Relaxed structures: amorphous Si30Sn27Ga23In20 oxide

A learned potential made each cell by melting and quenching, and DFT then relaxed it at 0 K.

A cell of the glass, with its volume free (Ga9In7O66Si11Sn10), relaxed in r2SCAN+rVV10:
103
Lattice="10.8945 0 0 0 10.8945 0 0 0 10.8945" pbc="T T T"
O 8.538 1.892 0.741
Sn 1.432 9.033 0.771
O 6.262 4.836 0.881
In 10.526 1.016 0.998
O 4.685 7.493 1.034
O 0.601 2.847 1.079
O 9.268 10.276 1.153
Si 4.998 1.825 1.271
Ga 10.275 4.216 1.309
O 0.458 5.672 1.26
O 3.411 1.551 1.433
O 5.86 0.488 1.611
Ga 8.841 8.458 1.646
O 1.327 10.846 1.584
O 10.746 8.194 1.848
Sn 5.391 9.285 1.847
O 3.462 9.818 1.905
Sn 7.851 0.44 2.105
O 8.393 6.668 2.146
Si 2.772 0.349 2.335
O 5.495 2.906 2.343
Si 5.578 4.522 2.319
O 2.06 7.459 2.258
O 7.308 9.298 2.336
Si 0.547 6.782 2.381
O 4.076 5.074 2.532
Ga 3.767 6.827 2.524
O 9.147 4.068 2.745
O 10.244 1.003 3.225
O 4.852 7.937 3.536
O 7.617 1.494 3.747
O 6.375 5.066 3.696
O 2.832 0.775 3.839
O 10.881 6.278 3.829
Sn 8.452 5.647 3.872
O 5.623 10.217 4.007
O 9.265 9.702 4.216
In 9.594 2.678 4.392
O 0.496 3.729 4.527
Si 10.425 10.825 4.485
O 0.918 10.059 4.694
Si 5.056 8.934 4.858
Ga 6.36 0.849 4.957
Si 0.678 5.224 4.996
O 2.223 5.783 5.01
O 8.566 4.227 5.323
Ga 5.378 4.932 5.337
O 8.445 7.001 5.326
O 4.279 3.534 5.385
O 3.691 9.264 5.614
Sn 8.283 8.908 5.741
Sn 2.497 10.83 5.656
O 10.148 0.945 5.784
O 6.243 8.35 5.848
O 4.75 0.97 5.893
O 4.492 6.47 5.965
O 7.399 10.64 6.126
O 7.003 2.216 6.392
Si 4.005 2.335 6.413
O 0.058 5.648 6.411
Si 2.93 6.279 6.39
O 2.474 1.752 6.531
O 6.453 5.07 6.836
Ga 7.768 3.777 7.003
O 2.27 7.574 7.024
O 9.622 9.239 7.311
O 2.942 5.079 7.523
In 6.182 6.994 7.541
O 1.464 10.238 7.478
Ga 7.151 0.833 7.573
In 10.543 0.376 7.829
O 9.468 3.52 7.886
O 4.55 2.652 7.959
Sn 10.266 5.331 8.207
O 7.274 8.794 8.481
O 5.711 0.091 8.592
O 8.502 6.351 8.56
O 4.774 8.434 8.592
Sn 1.6 8.54 8.569
O 8.581 0.811 8.685
O 0.088 7.139 8.819
O 7.175 3.364 8.933
Sn 9.281 8.27 9.042
Si 2.455 5.101 9.069
Ga 4.336 1.256 9.175
O 0.958 4.458 9.17
Si 5.939 9.448 9.172
O 5.711 6.164 9.515
In 5.375 4.072 9.58
O 2.679 0.898 9.66
O 10.749 1.615 9.674
Sn 8.855 2.588 9.715
O 2.673 6.566 9.676
O 3.297 4.057 9.997
O 0.151 9.379 9.955
Ga 4.259 7.421 10.134
In 1.712 2.578 10.233
O 2.775 8.92 10.226
O 5.247 2.174 10.602
O 9.278 4.446 10.595
O 5.878 9.464 10.747
In 7.734 5.941 10.842
O 8.503 7.862 10.799

A cell of the glass, with its volume free (Ga8In8O66Si11Sn10), relaxed in r2SCAN+rVV10:
103
Lattice="10.886 0 0 0 10.886 0 0 0 10.886" pbc="T T T"
Sn 7.584 0.695 0.362
Si 10.589 1.691 0.42
O 8.917 2.205 0.399
O 3.931 7.664 0.418
O 1.187 0.804 0.525
O 4.219 5.076 0.626
O 1.43 9.207 0.561
O 3.962 10.41 0.996
Si 3.047 4.015 1.143
O 7.695 4.802 1.136
O 6.94 9.331 1.098
Ga 10.87 4.776 1.153
Si 7.636 6.43 1.159
O 10.88 6.705 1.23
O 0.304 2.931 1.285
Si 4.529 6.455 1.397
O 6.082 6.858 1.375
O 10.083 0.725 1.846
Ga 0.547 10.328 1.822
O 1.839 4.846 1.922
O 3.716 2.929 2.138
O 6.917 0.696 2.23
O 8.394 6.901 2.523
Si 6.823 9.978 2.614
O 9.961 4.534 2.788
O 3.793 6.469 2.796
Ga 10.166 7.277 2.824
Sn 3.709 10.562 2.99
O 10.875 8.992 3.087
O 1.725 0.11 3.199
In 10.325 2.372 3.209
O 5.403 9.55 3.222
O 6.015 4.435 3.39
In 8.016 4.555 3.404
O 8.04 9.532 3.573
Sn 4.724 3.116 3.916
In 1.67 5.002 4.007
O 3 8.955 4.027
O 4.413 1.099 4.173
O 0.096 6.523 4.34
Ga 4.112 7.499 4.252
O 8.596 2.694 4.41
Ga 1.222 9.536 4.392
O 5.858 7.35 4.63
O 0.583 3.281 4.664
O 9.874 0.275 4.759
O 3.157 3.748 4.947
Si 8.836 9.901 4.931
O 8.174 5.917 5.191
O 2.867 6.424 5.207
O 9.458 8.581 5.602
O 5.736 2.537 5.713
Si 6.681 6.491 5.674
Sn 8.91 1.611 6.046
Sn 9.93 6.71 6.039
O 7.761 10.67 5.98
Ga 4.87 0.909 6.082
In 1.813 2.513 6.084
O 1.182 9.769 6.143
O 5.825 5.261 6.249
O 4.671 9.859 6.337
O 3.12 1.052 6.738
O 0.914 5.948 6.838
Si 2.522 6.396 6.782
O 10.789 1.725 6.947
O 6.999 7.52 6.916
Sn 6.371 3.708 7.27
Sn 2.798 9.926 7.254
O 8.125 2.769 7.449
O 2.805 7.888 7.383
In 6.478 9.585 7.38
O 5.878 0.752 7.776
O 3.377 5.501 7.841
O 9.399 6.241 7.875
O 1.708 3.369 8
O 9.73 10.713 8.157
Si 0.054 0.897 8.349
O 4.953 2.976 8.486
O 1.461 0.066 8.613
O 7.965 8.965 8.728
O 7.041 4.939 8.835
In 0.571 5.019 8.762
Sn 7.634 6.897 8.774
Ga 3.167 3.06 9.045
Si 5.444 1.401 9.244
O 3.586 9.463 9.241
In 3.625 7.053 9.25
O 5.696 7.79 9.264
Si 9.349 9.597 9.296
O 10.462 8.475 9.433
O 10.684 1.827 9.633
O 3.816 1.315 9.699
O 1.656 6.503 9.801
O 6.031 10.807 10.052
O 6.62 2.192 10.151
In 8.158 3.832 10.23
O 10.137 4.662 10.271
Sn 2.532 10.705 10.418
O 2.428 3.561 10.612
O 8.21 7.002 10.657
Ga 0.626 7.711 10.713
O 9.105 10.435 10.656
Sn 5.308 9.095 10.822

A cell of the glass, with its volume free (Ga9In7O66Si11Sn10), relaxed in r2SCAN+rVV10:
103
Lattice="10.9209 0 0 0 10.9209 0 0 0 10.9209" pbc="T T T"
O 4.848 2.031 0.047
O 1.037 10.861 0.133
Ga 10.209 10.377 0.645
O 7.39 0.986 0.655
O 9.549 3.861 0.83
O 6.607 7.54 0.936
Ga 8.753 2.212 1.047
O 2.486 5.158 0.983
O 10.768 6.153 0.958
O 5.64 9.942 0.973
Sn 1.67 6.984 1.078
O 3.614 8.011 1.081
Sn 1.91 1.313 1.357
Si 4.979 2.495 1.594
Sn 6.38 5.562 1.577
O 9.911 8.899 1.626
Si 6.512 0.097 1.749
O 9.93 0.926 1.7
O 5.998 3.685 1.845
O 3.424 2.735 2.024
Ga 5.194 8.357 1.964
O 2.999 10.735 2.076
O 5.576 1.233 2.491
O 8.11 5.493 2.609
O 1.042 2.31 2.759
O 8.264 2.591 2.829
O 1.091 7.853 2.846
O 7.524 10.344 2.846
O 5.426 6.622 3.08
Si 10.503 8.552 3.067
Sn 9.546 4.059 3.255
O 0.456 4.774 3.427
Sn 2.302 3.659 3.523
O 4.948 9.526 3.516
Si 3.551 10.46 3.559
In 9.053 0.744 3.7
O 2.728 5.609 3.978
O 9.88 7.381 4.039
O 10.37 9.897 4.038
O 4.626 3.716 4.309
In 7.905 6.594 4.362
O 2.57 9.458 4.353
O 3.72 0.846 4.498
O 10.168 2.473 4.506
Ga 6.518 9.842 4.481
In 0.84 6.447 4.641
Sn 4.533 5.692 4.809
O 6.918 0.61 5.034
O 9.048 4.946 5.042
O 7.367 8.394 5.137
In 5.461 2.116 5.305
O 2.142 2.895 5.416
O 6.308 5.919 5.686
O 3.957 7.581 5.738
O 0.878 0.687 5.801
Si 2.769 8.699 5.777
Si 10.587 1.811 5.9
O 9.375 0.705 6.026
O 1.231 8.113 5.981
Ga 2.682 1.086 6.145
In 10.746 9.768 6.153
O 0.756 5.307 6.519
O 3.698 4.845 6.626
O 5.848 9.697 6.725
In 6.12 7.657 6.822
O 7.041 2.368 6.873
Sn 9.73 4.836 6.895
O 2.983 9.908 6.858
O 4.383 1.288 6.966
In 7.542 0.276 7.085
O 10.612 2.962 7.078
Sn 1.896 3.81 7.183
O 9.51 6.738 7.448
O 8.987 9.644 7.505
O 8.012 4.64 7.786
O 2.003 1.915 7.876
Si 7.06 3.412 8.126
Si 4.371 4.963 8.12
Sn 4.551 10.486 8.091
O 5.507 3.861 8.327
O 4.925 6.47 8.263
O 0.382 10.383 8.339
O 7.33 7.562 8.718
O 6.312 0.217 8.842
O 2.957 4.527 8.896
Si 8.916 7.085 8.914
Si 9.868 9.785 8.889
Ga 1.535 0.763 9.301
O 4.646 8.785 9.403
O 7.564 2.711 9.503
O 9.829 8.285 9.516
O 3.172 10.787 9.569
O 0.298 4.592 9.731
O 8.914 5.879 10.019
Sn 5.783 7.267 9.994
O 9.295 10.768 10.019
Ga 6.335 1.505 10.101
O 1.614 8.113 10.388
Ga 1.972 4.159 10.475
Ga 3.112 9.136 10.508
O 1.806 2.318 10.554
O 5.554 5.446 10.687
Si 10.13 5.132 10.828

A cell of the glass, with its volume free (Ga8In8O66Si11Sn10), relaxed in r2SCAN+rVV10:
103
Lattice="10.9711 0 0 0 10.9711 0 0 0 10.9711" pbc="T T T"
O 5.447 0.195 0.103
In 0.196 9.792 0.559
Sn 8.895 4.353 0.844
Ga 3.72 3.316 0.93
O 10.303 2.845 0.999
O 7.591 6.997 1.02
O 1.945 2.76 1.117
Sn 5.817 6.081 1.208
O 1.332 6.814 1.152
O 4.525 7.634 1.348
O 3.99 5.026 1.429
Si 4.962 0.559 1.631
O 9.943 7.851 1.721
O 3.617 10.61 1.681
O 4.648 2.099 1.919
O 7.184 4.545 1.898
O 10.292 5.232 2.004
Si 0.038 6.683 2.168
Si 8.366 7.759 2.183
O 7.786 9.25 2.316
O 0.603 9.737 2.533
O 6.088 0.182 2.737
Sn 0.562 2.981 2.65
In 3.287 6.623 2.743
O 0.758 1.135 3.224
Sn 2.394 10.534 3.235
O 5.596 6.133 3.266
Si 7.373 10.394 3.362
O 8.688 0.374 3.567
O 3.09 8.658 3.598
O 1.669 4.257 3.654
O 0.551 6.706 3.68
O 8.382 7.021 3.655
O 6.983 2.542 3.755
Sn 6.443 4.464 3.88
O 10.064 3.561 4.039
Sn 10.555 10.683 4.238
O 3.484 0.832 4.384
Ga 0.104 5.067 4.566
O 6.728 9.84 4.745
O 4.849 3.668 4.805
O 3.086 6.278 4.757
O 9.715 8.997 4.77
In 5.346 1.646 4.881
In 8.664 2.248 4.935
O 1.4 10.329 5.028
Si 8.98 7.628 5.074
In 3.038 4.334 5.4
Sn 3.175 8.141 5.508
O 7.602 4.435 5.611
O 9.951 6.478 5.724
O 10.139 1.002 5.764
O 5.127 7.866 5.782
Si 6.415 8.777 5.952
Ga 2.413 0.677 6.05
O 7.744 7.873 6.107
O 7.124 1.475 6.21
O 2.208 2.548 6.272
O 0.96 4.893 6.272
O 3.521 9.921 6.408
Ga 0.563 6.675 6.708
O 4.533 1.155 6.843
O 1.859 7.842 6.922
Si 7.193 4.753 7.154
O 6.088 9.787 7.257
Si 4.637 10.595 7.346
O 6.032 5.787 7.368
O 1.284 0.25 7.569
Ga 10.376 0.644 7.617
O 3.347 4.782 7.619
Si 7.323 1.722 7.801
Sn 1.762 3.618 7.924
O 6.749 3.327 8.006
O 8.574 5.055 7.968
O 9.947 9.795 7.951
O 8.818 1.451 8.216
O 10.939 6.251 8.41
O 0.151 2.622 8.526
In 4.576 6.263 8.695
O 6.325 0.938 8.845
O 8.705 7.55 8.776
Si 9.353 6.079 8.897
O 4.009 10.596 8.87
Si 9.551 8.895 9.198
Ga 1.92 0.025 9.255
O 2.632 1.78 9.557
O 5.451 8.286 9.598
Ga 4.553 1.29 9.665
O 2.919 7.051 9.695
In 6.698 9.911 9.715
Ga 6.402 3.76 9.92
O 1.472 4.446 9.911
Sn 1.092 6.446 10.133
O 10.854 8.297 10.074
O 5.882 5.498 10.225
O 0.267 0.532 10.316
O 4.772 3.005 10.304
O 8.638 9.7 10.291
O 9.723 5.588 10.404
Sn 0.714 2.496 10.471
O 7.983 3.229 10.514
O 2.093 9.727 10.569
In 3.82 8.747 10.765

A cell of the glass, with its volume free (Ga9In7O66Si11Sn10), relaxed in r2SCAN+rVV10:
103
Lattice="11.0397 0 0 0 11.0397 0 0 0 11.0397" pbc="T T T"
O 7.294 10.274 0.375
Si 2.084 2.031 0.463
Sn 7.357 8.206 0.459
O 5.205 4.553 0.586
O 9.529 1.738 0.75
O 7.228 3.018 0.733
O 0.864 3.167 0.718
Si 8.804 3.217 0.655
Ga 3.581 8.596 0.843
O 1.588 7.858 0.874
In 10.724 8.353 1.02
Si 1.9 6.253 1.128
O 10.237 10.379 1.09
O 0.226 5.765 1.286
O 3.582 6.729 1.293
O 7.574 6.534 1.524
O 5.562 8.6 1.483
O 5.182 0.795 1.695
O 2.9 9.971 1.748
O 9.364 4.094 1.914
O 2.507 1.772 2.012
Ga 6.319 2.191 2.042
Sn 4.264 4.989 2.201
Ga 6.391 10.399 2.163
O 2.268 5.026 2.335
Sn 9.479 0.617 2.489
Sn 0.525 3.874 2.633
Ga 9.061 5.884 2.669
O 7.534 0.918 2.799
O 9.883 7.692 2.846
O 7.763 9.108 2.799
Sn 3.568 0.304 2.924
O 5.296 3.369 3.148
In 6.315 7.381 3.115
O 10.785 1.894 3.262
O 4.888 6.044 3.685
O 5.133 10.139 3.671
Si 9.13 8.883 3.757
O 9.964 10.263 3.783
O 10.48 5.057 3.9
O 7.735 6.025 4.022
O 1.627 3.247 4.267
O 2.24 0.015 4.477
Ga 1.068 1.469 4.506
O 4.221 1.571 4.664
Si 4.987 2.998 4.783
O 3.629 8.301 4.96
O 6.229 8.273 5.094
Si 4.912 9.262 5.071
O 8.888 3.33 5.171
O 8.856 8.429 5.247
O 3.998 4.097 5.426
Si 9.975 4.512 5.371
O 6.377 2.873 5.568
In 4.073 6.391 5.606
Sn 7.752 6.891 5.825
O 9.474 5.846 6.148
O 1.478 1.62 6.338
Si 7.807 2.872 6.323
O 2.233 5.711 6.259
O 4.82 10.372 6.254
Sn 3.287 0.551 6.368
Sn 2.135 3.632 6.404
O 0.116 4.09 6.382
O 5.972 6.042 6.57
O 8.119 1.348 6.782
O 10.378 10.949 6.898
In 0.437 6.237 7.209
O 10.834 8.182 7.237
O 3.592 2.276 7.439
O 7.937 3.906 7.531
Ga 0.547 9.804 7.647
Si 9.085 0.439 7.707
O 4.435 8.018 7.704
O 2.408 9.884 7.696
O 7.903 7.184 7.825
O 8.185 10.212 8.33
O 1.673 4.374 8.424
Sn 5.962 6.916 8.397
O 2.102 7.337 8.561
Si 3.166 8.616 8.562
In 9.361 8.361 8.712
O 4.766 0.317 8.927
Ga 8.582 4.922 8.853
O 10.2 5.871 8.917
O 9.545 1.309 9.022
Ga 2.792 5.69 9.068
Ga 4.272 2.035 9.174
O 4.61 5.558 9.219
O 5.731 3.121 9.368
O 10.932 9.73 9.445
In 6.402 10.453 9.495
O 6.974 5.48 9.713
O 6.412 8.321 9.744
Si 5.655 4.521 10.094
O 3.633 8.913 10.061
O 9.296 3.878 10.295
In 0.26 4.618 10.266
Sn 10.529 0.39 10.448
O 1.352 0.875 10.639
O 3.257 2.623 10.585
O 2.111 5.463 10.736
O 9.182 7.938 10.742

A cell of the glass, with its volume free (Ga8In8O66Si11Sn10), relaxed in r2SCAN+rVV10:
103
Lattice="10.8521 0 0 0 10.8521 0 0 0 10.8521" pbc="T T T"
O 2.974 9.797 0.035
Ga 1.636 6.23 0.394
In 10.015 8.24 0.522
O 3.68 6.576 0.628
O 4.787 1.297 0.672
O 6.799 9.8 0.677
O 0.078 3.463 0.85
Sn 9.49 4.829 0.895
O 4.611 4.39 1.419
In 2.936 0.407 1.534
O 1.051 7.693 1.465
O 0.943 1.117 1.921
O 9.47 9.764 1.862
Sn 5.331 2.65 2.048
Si 0.146 2.482 2.1
O 8.592 7.225 2.074
O 8.051 4.477 2.2
O 5.685 7.983 2.296
Sn 7.535 8.96 2.296
O 2.017 5.353 2.371
Ga 3.837 5.837 2.383
O 6.84 1.533 2.587
O 9.58 1.993 2.687
O 10.404 5.367 2.759
O 1.556 9.85 2.772
Si 1.616 8.248 2.917
Ga 10.699 10.656 2.852
O 3.719 1.895 3.031
O 3.223 7.846 2.958
O 4.345 10.262 3.015
Si 4.627 8.682 3.268
O 0.927 3.191 3.423
Sn 7.967 2.804 3.537
Si 0.933 4.9 3.511
Sn 8.688 6.004 3.701
O 6.061 3.76 3.777
O 4.254 5.637 4.146
O 7.512 9.518 4.116
O 0.84 7.729 4.175
Ga 3.964 0.667 4.417
O 6.805 6.325 4.437
O 10.596 0.39 4.608
Si 5.682 5.121 4.633
O 8.648 4.254 4.791
O 5.004 8.492 4.83
Ga 0.925 1.86 4.929
O 0.841 5.208 5.057
O 9.271 7.163 5.192
O 2.816 10.142 5.432
O 2.618 1.641 5.493
O 7.738 1.956 5.534
In 7.354 8.192 5.667
Ga 0.178 7.545 5.921
Ga 9.306 0.871 5.984
O 10.461 2.459 6.014
O 5.818 4.654 6.201
O 4.719 0.651 6.265
Sn 3.683 8.517 6.307
Sn 7.527 3.736 6.518
O 7.996 10.35 6.492
O 2.288 7.195 6.551
O 10.789 9.187 6.747
Si 3.049 0.408 6.759
In 10.83 4.334 6.779
O 5.492 7.831 7.123
O 8.891 4.741 7.42
O 2.009 4.248 7.467
In 6.461 0.56 7.575
O 0.081 6.354 7.633
O 8.164 7.794 7.596
O 3.187 9.809 7.807
O 9.668 0.693 7.916
O 2.132 1.147 7.903
Sn 9.251 9.466 7.986
O 7.173 2.648 8.223
Sn 2.056 6.138 8.26
Si 5.528 6.997 8.5
O 4.117 6.209 8.709
O 0.008 2.917 8.835
In 8.87 6.273 8.833
O 5.018 0.642 9.003
Sn 2.013 2.964 9.034
O 6.553 5.863 8.998
O 7.445 10.034 8.991
In 1.539 10.034 9.248
Si 10.134 1.511 9.284
O 4.148 3.148 9.266
O 10.506 8.951 9.482
O 2.069 7.624 9.675
O 5.501 8.213 9.729
Si 7.679 3.021 9.785
Si 4.315 1.645 10.002
O 8.529 4.434 10.028
O 2.006 4.891 9.995
O 0.258 0.58 10.114
O 8.761 1.861 10.126
In 4.967 4.807 10.241
Si 6.982 9.013 10.158
O 8.111 7.838 10.316
O 2.674 1.597 10.404
Ga 3.684 8.177 10.561
O 6.389 3.187 10.727
O 10.443 6.221 10.7
